Relaxed structures: R-3c Zr3O(10-11) on Pnma PtSi(011)

4 cells of Zr3O(10-11) on 3 of PtSi(011), with [1-210] along [100]; the film is strained by −0.6% and −4.1% in the plane and +2.4% along its normal. The learned potential PET-MAD placed the film on the substrate, for up to three pairs of terminations. DFT then relaxed up to 6 Å on each side of the interface, with the rest of the substrate held and the rest of the film rigid, and the same atoms of each slab alone.

The strained slab of R-3c Zr3O(10-11) alone (20 O and 60 Zr atoms), relaxed in r2SCAN+rVV10:
80
Lattice="5.6106 0 0 0 20.8254 0 0 0 24" pbc="T T F"
Zr 4.6 1.733 6.657
Zr 1.795 6.94 6.657
Zr 4.6 12.146 6.657
Zr 1.794 17.353 6.656
Zr 3.927 4.76 7.306
Zr 1.121 9.966 7.306
Zr 3.927 15.172 7.306
Zr 1.121 20.378 7.306
O 0.023 3.349 7.609
O 2.828 8.555 7.608
O 0.023 13.761 7.609
O 2.828 18.968 7.608
Zr 1.923 2.29 8.045
Zr 4.728 7.496 8.045
Zr 1.923 12.702 8.045
Zr 4.728 17.909 8.045
Zr 0.912 5.062 8.83
Zr 3.717 10.268 8.829
Zr 0.912 15.475 8.83
Zr 3.717 20.681 8.829
Zr 4.638 2.721 9.553
Zr 1.833 7.927 9.553
Zr 4.638 13.133 9.553
Zr 1.833 18.34 9.553
O 2.816 1.529 10.016
O 0.011 6.735 10.016
O 2.816 11.941 10.016
O 0.011 17.148 10.016
Zr 0.977 0.344 10.455
Zr 3.783 5.551 10.455
Zr 0.977 10.757 10.455
Zr 3.783 15.963 10.455
Zr 1.885 3.192 11.202
Zr 4.691 8.398 11.202
Zr 1.885 13.604 11.202
Zr 4.691 18.811 11.202
Zr 3.771 0.826 11.935
Zr 0.966 6.032 11.935
Zr 3.771 11.239 11.935
Zr 0.966 16.445 11.935
O 2.813 4.834 12.398
O 0.008 10.041 12.398
O 2.813 15.247 12.398
O 0.008 20.453 12.398
Zr 4.654 3.616 12.843
Zr 1.849 8.822 12.843
Zr 4.654 14.028 12.843
Zr 1.849 19.235 12.843
Zr 0.954 1.266 13.594
Zr 3.759 6.472 13.594
Zr 0.954 11.679 13.594
Zr 3.759 16.885 13.594
Zr 1.838 4.127 14.322
Zr 4.643 9.333 14.322
Zr 1.838 14.54 14.322
Zr 4.643 19.746 14.322
O 0.032 2.927 14.769
O 2.838 8.133 14.769
O 0.032 13.34 14.769
O 2.838 18.546 14.769
Zr 3.802 1.772 15.234
Zr 0.997 6.979 15.234
Zr 3.802 12.185 15.234
Zr 0.997 17.392 15.234
Zr 4.696 4.591 15.936
Zr 1.891 9.797 15.936
Zr 4.696 15.004 15.936
Zr 1.891 20.21 15.936
Zr 1.098 2.219 16.654
Zr 3.903 7.425 16.654
Zr 1.098 12.631 16.654
Zr 3.903 17.838 16.654
O 2.765 0.986 17.101
O 5.571 6.193 17.101
O 2.765 11.399 17.101
O 5.571 16.605 17.101
Zr 1.734 5.151 17.362
Zr 4.54 10.357 17.362
Zr 1.734 15.564 17.362
Zr 4.54 20.77 17.362

The interface (20 O, 48 Pt, 48 Si and 60 Zr atoms), relaxed in r2SCAN+rVV10:
176
Lattice="5.6106 0 0 0 20.8254 0 0 0 38.4" pbc="T T F"
Si 4.641 3.049 7.597
Si 3.775 6.523 7.602
Si 4.641 9.991 7.597
Si 3.775 13.465 7.602
Si 4.641 16.932 7.597
Si 3.775 20.407 7.602
Pt 2.801 1.65 8.41
Pt 5.607 5.12 8.414
Pt 2.801 8.592 8.41
Pt 5.607 12.062 8.414
Pt 2.801 15.534 8.41
Pt 5.607 19.004 8.414
Pt 5.565 1.035 8.648
Pt 2.845 4.506 8.644
Pt 5.565 7.977 8.648
Pt 2.845 11.448 8.644
Pt 5.565 14.919 8.648
Pt 2.845 18.39 8.644
Si 1.015 3.086 9.375
Si 1.785 6.558 9.379
Si 1.015 10.027 9.375
Si 1.785 13.499 9.379
Si 1.015 16.969 9.375
Si 1.785 20.441 9.379
Si 3.838 1.318 10.526
Si 4.578 4.788 10.53
Si 3.838 8.26 10.526
Si 4.578 11.73 10.53
Si 3.838 15.202 10.526
Si 4.578 18.672 10.53
Pt 2.805 3.368 11.397
Pt 5.609 6.839 11.399
Pt 2.805 10.31 11.397
Pt 5.609 13.781 11.399
Pt 2.805 17.251 11.397
Pt 5.609 20.723 11.399
Pt 0.022 2.785 11.661
Pt 2.782 6.256 11.659
Pt 0.022 9.727 11.661
Pt 2.782 13.198 11.659
Pt 0.022 16.669 11.661
Pt 2.782 20.14 11.659
Si 1.81 1.371 12.534
Si 0.995 4.842 12.534
Si 1.81 8.313 12.534
Si 0.995 11.784 12.534
Si 1.81 15.255 12.534
Si 0.995 18.725 12.534
Si 3.79 3.124 13.591
Si 4.571 6.588 13.582
Si 3.777 10.063 13.605
Si 4.602 13.516 13.618
Si 3.859 16.976 13.57
Si 4.628 20.472 13.592
Pt 5.583 1.718 14.338
Pt 2.831 19.02 14.275
Pt 5.576 8.648 14.384
Pt 2.83 5.165 14.541
Pt 2.821 12.112 14.478
Pt 5.589 15.585 14.461
Pt 0.015 4.608 14.652
Pt 0.009 11.529 14.739
Pt 2.778 14.999 14.74
Pt 2.771 1.109 14.803
Pt 2.762 8.095 14.769
Pt 0.035 18.599 14.892
Si 1.79 17.107 15.501
Si 1.818 3.162 15.604
Si 0.93 6.684 15.605
Si 1.744 10.141 15.722
Si 1.054 13.529 15.737
Si 0.977 20.656 15.906
Si 3.813 18.732 16.504
Si 4.534 1.46 16.562
Si 4.528 8.31 16.623
Si 4.668 15.216 16.715
Si 3.909 4.846 16.764
Si 3.723 11.81 16.78
Pt 0.143 3.463 17.286
Pt 2.693 6.95 17.419
Pt 5.471 10.327 17.456
Pt 2.924 16.698 17.517
Pt 2.932 20.676 17.514
Pt 2.857 13.883 17.567
Pt 0.071 17.364 17.58
Pt 5.515 6.355 17.849
Pt 2.649 9.991 18.039
Pt 5.605 13.232 18.007
Si 1.947 4.751 18.205
Pt 0.092 0.396 18.356
Pt 3.313 2.772 18.448
Si 1.078 15.379 18.407
Si 1.301 19.159 18.634
Si 0.927 8.421 18.676
Zr 4.086 18.846 19.31
Si 1.21 11.545 19.351
Zr 3.882 8.156 19.718
Si 1.529 1.66 19.754
O 1.728 4.883 19.881
Zr 5.428 3.975 20.018
Zr 4.021 11.734 20.014
Zr 4.411 15.164 20.274
Zr 1.678 13.945 20.421
Zr 1.502 17.137 20.53
O 3.624 17.131 20.47
Zr 4.029 1.199 20.732
Zr 1.195 6.721 20.718
O 4.229 9.843 20.971
Zr 0.684 9.541 21.232
O 4.28 19.88 21.181
Zr 0.793 19.99 21.202
Zr 2.9 4.102 21.427
O 5.426 13.708 21.616
O 4.823 2.967 21.867
O 2.405 8.221 21.855
O 2.271 18.669 22.073
Zr 1.164 1.84 22.395
Zr 4.057 6.896 22.401
Zr 1.064 12.096 22.434
Zr 4.241 17.626 22.4
Zr 3.388 10.037 22.953
Zr 0.316 4.658 23.147
Zr 0.47 15.162 23.134
Zr 3.302 20.359 23.135
Zr 3.866 13.067 23.291
Zr 3.999 2.372 23.833
Zr 1.273 7.622 23.781
Zr 1.326 18.03 23.841
O 2.281 11.598 24.21
O 2.214 1.151 24.281
O 5.076 6.378 24.305
O 5.101 16.813 24.255
Zr 3.259 15.597 24.743
Zr 3.21 5.205 24.784
Zr 0.446 10.375 24.784
Zr 0.412 20.794 24.777
Zr 1.311 2.841 25.477
Zr 4.116 8.048 25.477
Zr 1.311 13.254 25.477
Zr 4.116 18.46 25.477
Zr 3.226 0.489 26.19
Zr 0.421 5.695 26.19
Zr 3.226 10.901 26.19
Zr 0.421 16.108 26.19
O 2.259 4.499 26.649
O 5.064 9.706 26.649
O 2.259 14.912 26.649
O 5.064 20.118 26.649
Zr 4.082 3.271 27.165
Zr 1.277 8.477 27.165
Zr 4.082 13.683 27.165
Zr 1.277 18.89 27.165
Zr 0.405 0.94 27.884
Zr 3.21 6.147 27.884
Zr 0.405 11.353 27.884
Zr 3.21 16.559 27.884
Zr 1.268 3.825 28.542
Zr 4.074 9.031 28.542
Zr 1.268 14.238 28.542
Zr 4.074 19.444 28.542
O 5.097 2.61 29.078
O 2.292 7.816 29.078
O 5.097 13.022 29.078
O 2.292 18.229 29.078
Zr 3.217 1.309 29.579
Zr 0.412 6.515 29.579
Zr 3.217 11.721 29.579
Zr 0.412 16.928 29.579
Zr 3.9 4.211 30.179
Zr 1.094 9.417 30.179
Zr 3.9 14.624 30.179
Zr 1.094 19.83 30.179
Zr 0.574 2.011 30.86
Zr 3.38 7.218 30.86
Zr 0.574 12.424 30.86
Zr 3.38 17.63 30.86

The strained slab of R-3c Zr3O(10-11) alone (20 O and 60 Zr atoms), relaxed in r2SCAN+rVV10:
80
Lattice="5.6106 0 0 0 20.8254 0 0 0 25.6" pbc="T T F"
O 1.903 5.008 7.144
O 4.708 10.214 7.144
O 1.903 15.42 7.144
O 4.707 20.627 7.144
Zr 0.631 3.569 7.632
Zr 3.436 8.775 7.632
Zr 0.63 13.982 7.632
Zr 3.435 19.189 7.632
Zr 4.054 1.41 8.311
Zr 1.249 6.616 8.311
Zr 4.055 11.823 8.311
Zr 1.25 17.029 8.311
Zr 3.393 4.421 8.659
Zr 0.586 9.626 8.66
Zr 3.392 14.833 8.659
Zr 0.586 20.039 8.659
O 5.095 3.036 9.422
O 2.289 8.242 9.422
O 5.094 13.449 9.422
O 2.289 18.655 9.422
Zr 1.312 1.821 9.979
Zr 4.118 7.028 9.979
Zr 1.313 12.235 9.979
Zr 4.118 17.441 9.979
Zr 0.492 4.725 10.614
Zr 3.297 9.932 10.614
Zr 0.492 15.138 10.614
Zr 3.298 20.345 10.614
Zr 4.096 2.408 11.329
Zr 1.291 7.614 11.329
Zr 4.096 12.821 11.329
Zr 1.29 18.027 11.329
O 2.289 1.141 11.848
O 5.095 6.347 11.848
O 2.289 11.554 11.848
O 5.095 16.76 11.848
Zr 3.248 5.16 12.314
Zr 0.443 10.366 12.314
Zr 3.248 15.573 12.314
Zr 0.443 20.779 12.314
Zr 1.325 2.808 13.038
Zr 4.13 8.014 13.038
Zr 1.325 13.22 13.038
Zr 4.13 18.427 13.038
Zr 3.24 0.455 13.752
Zr 0.434 5.662 13.752
Zr 3.24 10.868 13.752
Zr 0.434 16.074 13.752
O 2.272 4.466 14.21
O 5.078 9.672 14.21
O 2.272 14.879 14.21
O 5.078 20.085 14.21
Zr 4.095 3.237 14.726
Zr 1.29 8.443 14.726
Zr 4.095 13.65 14.726
Zr 1.29 18.856 14.726
Zr 0.418 0.907 15.446
Zr 3.224 6.113 15.446
Zr 0.418 11.319 15.446
Zr 3.224 16.526 15.446
Zr 1.282 3.791 16.103
Zr 4.087 8.998 16.103
Zr 1.282 14.204 16.103
Zr 4.087 19.41 16.103
O 5.111 2.576 16.64
O 2.305 7.782 16.64
O 5.111 12.989 16.64
O 2.305 18.195 16.64
Zr 3.231 1.275 17.14
Zr 0.425 6.481 17.14
Zr 3.231 11.688 17.14
Zr 0.425 16.894 17.14
Zr 3.913 4.177 17.741
Zr 1.108 9.384 17.741
Zr 3.913 14.59 17.741
Zr 1.108 19.796 17.741
Zr 0.588 1.978 18.421
Zr 3.393 7.184 18.421
Zr 0.588 12.39 18.421
Zr 3.393 17.597 18.421

The interface (20 O, 48 Pt, 48 Si and 60 Zr atoms), relaxed in r2SCAN+rVV10:
176
Lattice="5.6106 0 0 0 20.8254 0 0 0 38.4" pbc="T T F"
Si 4.641 3.049 7.569
Si 3.775 6.523 7.574
Si 4.641 9.991 7.569
Si 3.775 13.465 7.574
Si 4.641 16.932 7.569
Si 3.775 20.407 7.574
Pt 2.801 1.65 8.383
Pt 5.607 5.12 8.386
Pt 2.801 8.592 8.383
Pt 5.607 12.062 8.386
Pt 2.801 15.534 8.383
Pt 5.607 19.004 8.386
Pt 5.565 1.035 8.621
Pt 2.845 4.506 8.617
Pt 5.565 7.977 8.621
Pt 2.845 11.448 8.617
Pt 5.565 14.919 8.621
Pt 2.845 18.39 8.617
Si 1.015 3.086 9.347
Si 1.015 10.027 9.347
Si 1.015 16.969 9.347
Si 1.785 6.558 9.352
Si 1.785 13.499 9.352
Si 1.785 20.441 9.352
Si 3.838 1.318 10.499
Si 4.578 4.788 10.502
Si 3.838 8.26 10.499
Si 4.578 11.73 10.502
Si 3.838 15.202 10.499
Si 4.578 18.672 10.502
Pt 2.805 3.368 11.369
Pt 5.609 6.839 11.372
Pt 2.805 10.31 11.369
Pt 5.609 13.781 11.372
Pt 2.805 17.251 11.369
Pt 5.609 20.723 11.372
Pt 0.022 2.785 11.633
Pt 2.782 6.256 11.631
Pt 0.022 9.727 11.633
Pt 2.782 13.198 11.631
Pt 0.022 16.669 11.633
Pt 2.782 20.14 11.631
Si 1.81 1.371 12.507
Si 0.995 4.842 12.507
Si 1.81 8.313 12.507
Si 0.995 11.784 12.507
Si 1.81 15.255 12.507
Si 0.995 18.725 12.507
Si 3.826 3.137 13.564
Si 4.636 6.599 13.572
Si 3.83 10.066 13.563
Si 4.6 13.539 13.574
Si 3.803 17.018 13.564
Si 4.605 20.488 13.571
Pt 5.601 1.734 14.415
Pt 0.008 8.666 14.439
Pt 2.834 12.121 14.42
Pt 5.573 15.607 14.426
Pt 2.81 19.075 14.413
Pt 2.875 5.187 14.459
Pt 2.8 1.141 14.686
Pt 0.061 4.611 14.71
Pt 2.826 8.072 14.658
Pt 0.024 11.546 14.724
Pt 2.787 15.032 14.708
Pt 5.599 18.48 14.689
Si 1.032 13.608 15.531
Si 1.02 20.548 15.54
Si 1.852 3.195 15.608
Si 1.044 6.664 15.583
Si 1.796 10.113 15.579
Si 1.745 17.083 15.585
Si 4.653 1.504 16.7
Si 3.963 4.891 16.718
Si 4.681 8.368 16.667
Si 3.728 11.856 16.721
Si 4.5 15.333 16.698
Si 3.687 18.776 16.68
Pt 2.872 6.974 17.316
Pt 2.817 0.07 17.419
Pt 0.19 3.498 17.444
Pt 5.523 10.438 17.536
Pt 2.722 13.93 17.464
Pt 5.52 17.422 17.467
Pt 5.57 13.264 17.602
Pt 5.52 20.277 17.663
Pt 2.955 2.922 17.764
Pt 0.075 6.38 17.822
Pt 2.762 9.8 17.812
Pt 2.703 16.813 17.78
Si 0.816 15.392 18.425
Si 1.119 1.331 18.537
Si 2.059 5.092 18.549
Si 1.716 11.777 18.57
Si 1.011 8.494 18.692
Si 1.54 18.991 18.779
Zr 4.134 8.168 19.712
Zr 4.177 18.654 19.792
Zr 1.279 3.305 20.238
Zr 1.619 13.736 20.288
Zr 3.413 0.975 20.435
Zr 3.73 11.372 20.522
O 5.027 2.268 20.713
O 2.49 7.364 20.69
O 5.363 12.681 20.695
Zr 0.78 16.672 20.848
Zr 0.725 6.204 20.873
O 2.57 17.793 20.86
Zr 4.17 4.003 21.454
Zr 1.515 9.108 21.486
Zr 1.512 19.509 21.538
Zr 4.454 14.314 21.578
Zr 0.539 1.481 22.378
Zr 3.465 6.735 22.433
Zr 0.69 11.894 22.423
Zr 3.531 17.076 22.475
O 2.467 0.335 22.644
O 2.552 10.7 22.627
O 5.293 5.534 22.771
O 5.379 15.947 22.785
Zr 4.383 9.529 23.143
Zr 1.471 4.305 23.244
Zr 4.344 19.97 23.162
Zr 1.576 14.758 23.264
Zr 3.343 1.933 23.898
Zr 3.429 12.35 23.9
Zr 0.629 7.151 23.987
Zr 0.646 17.577 24.009
Zr 4.341 4.757 24.678
Zr 1.576 9.992 24.675
Zr 4.396 15.183 24.735
Zr 1.545 20.417 24.672
O 2.506 3.595 25.144
O 5.334 8.828 25.131
O 5.318 19.241 25.136
O 2.544 13.997 25.156
Zr 0.699 2.414 25.621
Zr 3.504 7.621 25.621
Zr 0.699 12.827 25.621
Zr 3.504 18.033 25.621
Zr 4.408 0.051 26.332
Zr 1.603 5.257 26.332
Zr 4.408 10.464 26.332
Zr 1.603 15.67 26.332
Zr 3.518 2.896 27.081
Zr 0.713 8.102 27.081
Zr 3.518 13.309 27.081
Zr 0.713 18.515 27.081
O 5.351 1.706 27.529
O 2.546 6.912 27.529
O 5.351 12.118 27.529
O 2.546 17.325 27.529
Zr 1.595 0.527 27.948
Zr 4.4 5.733 27.948
Zr 1.595 10.94 27.948
Zr 4.4 16.146 27.948
Zr 0.629 3.37 28.77
Zr 3.434 8.576 28.77
Zr 0.629 13.782 28.77
Zr 3.434 18.989 28.77
Zr 4.416 0.954 29.44
Zr 1.61 6.161 29.44
Zr 4.416 11.367 29.44
Zr 1.61 16.574 29.44
O 5.36 5.08 29.902
O 2.554 10.287 29.902
O 5.36 15.493 29.902
O 2.554 20.7 29.902
Zr 3.569 3.73 30.223
Zr 0.764 8.936 30.223
Zr 3.569 14.143 30.223
Zr 0.764 19.349 30.223
Zr 1.473 1.426 30.914
Zr 4.278 6.632 30.914
Zr 1.473 11.838 30.914
Zr 4.278 17.045 30.914

The strained slab of R-3c Zr3O(10-11) alone (20 O and 60 Zr atoms), relaxed in r2SCAN+rVV10:
80
Lattice="5.6106 0 0 0 20.8254 0 0 0 24" pbc="T T F"
Zr 1.425 3.276 6.612
Zr 4.23 8.482 6.612
Zr 1.425 13.688 6.612
Zr 4.23 18.895 6.612
O 5.252 2.267 6.893
O 2.447 7.473 6.893
O 5.252 12.679 6.893
O 2.446 17.886 6.893
Zr 3.528 1.083 7.336
Zr 0.722 6.289 7.337
Zr 3.528 11.495 7.336
Zr 0.722 16.702 7.336
Zr 4.429 3.85 8.072
Zr 1.624 9.057 8.072
Zr 4.429 14.263 8.072
Zr 1.624 19.47 8.072
Zr 0.671 1.444 8.731
Zr 3.477 6.651 8.731
Zr 0.671 11.857 8.731
Zr 3.477 17.064 8.731
O 2.522 0.321 9.2
O 5.327 5.527 9.2
O 2.522 10.733 9.2
O 5.327 15.94 9.2
Zr 1.536 4.289 9.632
Zr 4.341 9.496 9.632
Zr 1.536 14.702 9.632
Zr 4.341 19.908 9.632
Zr 3.471 1.966 10.404
Zr 0.666 7.173 10.404
Zr 3.471 12.379 10.404
Zr 0.665 17.585 10.404
Zr 4.339 4.834 11.15
Zr 1.534 10.04 11.15
Zr 4.339 15.247 11.15
Zr 1.534 20.453 11.15
O 2.511 3.618 11.592
O 5.316 8.824 11.592
O 2.511 14.03 11.592
O 5.316 19.237 11.592
Zr 0.672 2.424 12.069
Zr 3.478 7.631 12.069
Zr 0.672 12.837 12.069
Zr 3.478 18.043 12.069
Zr 4.382 0.061 12.781
Zr 1.577 5.267 12.781
Zr 4.382 10.474 12.781
Zr 1.577 15.68 12.781
Zr 3.492 2.906 13.529
Zr 0.686 8.112 13.529
Zr 3.492 13.318 13.529
Zr 0.686 18.525 13.529
O 5.325 1.715 13.978
O 2.52 6.922 13.978
O 5.325 12.128 13.978
O 2.52 17.334 13.978
Zr 1.569 0.537 14.397
Zr 4.374 5.743 14.397
Zr 1.569 10.949 14.397
Zr 4.374 16.156 14.397
Zr 0.602 3.38 15.219
Zr 3.408 8.586 15.219
Zr 0.602 13.792 15.219
Zr 3.408 18.999 15.219
Zr 4.389 0.964 15.889
Zr 1.584 6.171 15.889
Zr 4.389 11.377 15.889
Zr 1.584 16.583 15.889
O 5.333 5.09 16.351
O 2.528 10.296 16.351
O 5.333 15.503 16.351
O 2.528 20.709 16.351
Zr 3.543 3.74 16.671
Zr 0.738 8.946 16.671
Zr 3.543 14.152 16.671
Zr 0.738 19.359 16.671
Zr 1.446 1.435 17.362
Zr 4.252 6.642 17.362
Zr 1.446 11.848 17.362
Zr 4.252 17.055 17.362
